Relaxed surfaces of MgTe (F-43m)

Miller indices refer to the conventional cell with roughly a = 6.4 Å. A slab's termination, or an adsorbate's site, needn't be the most stable one. Unless it was free, the lattice is the bulk crystal's, which may come from another functional.

A (210) slab (22 Mg and 22 Te atoms), relaxed in r2SCAN+rVV10 with the first 22 atoms held:
44
Lattice="7.889 0 0 -2.6297 11.7602 0 0 0 30.1636" pbc="T T F"
Mg 3.945 5.292 11.481
Mg -1.315 11.172 11.481
Te 0 1.764 12.201
Te 2.63 7.644 12.201
Mg 5.259 1.176 12.921
Mg 0 7.056 12.921
Te 3.945 3.528 13.641
Te -1.315 9.408 13.641
Mg 1.315 2.94 14.362
Mg 3.945 8.82 14.362
Te 0 5.292 15.082
Te 2.63 11.172 15.082
Mg 5.259 4.704 15.802
Mg 0 10.584 15.802
Te 1.315 1.176 16.522
Te 3.945 7.056 16.522
Mg 6.574 0.588 17.242
Mg 1.315 6.468 17.242
Te 5.259 2.94 17.962
Te 0 8.82 17.962
Mg 2.63 2.352 18.683
Mg 5.259 8.232 18.683
Te 1.675 8.887 7.581
Te 6.544 2.027 7.877
Mg 3.027 11.204 8.629
Mg -0.454 8.096 9.048
Mg 4.227 2.511 9.143
Te 2.566 4.658 9.159
Te 5.329 9.782 9.387
Mg 3.268 7.826 9.489
Mg 0.049 3.431 9.892
Te -1.254 5.89 10.637
Te 3.869 0.222 10.706
Te 3.886 10.591 19.398
Te 1.291 4.773 19.546
Mg 1.101 9.927 20.122
Mg 6.438 4.083 20.297
Te 2.818 0.697 20.868
Te 5.411 6.591 20.928
Mg 0.172 0.461 21.01
Mg 2.724 6.673 21.159
Mg 2.49 11.556 22.218
Te 6.576 2.116 22.477
Te 1.668 8.865 22.554
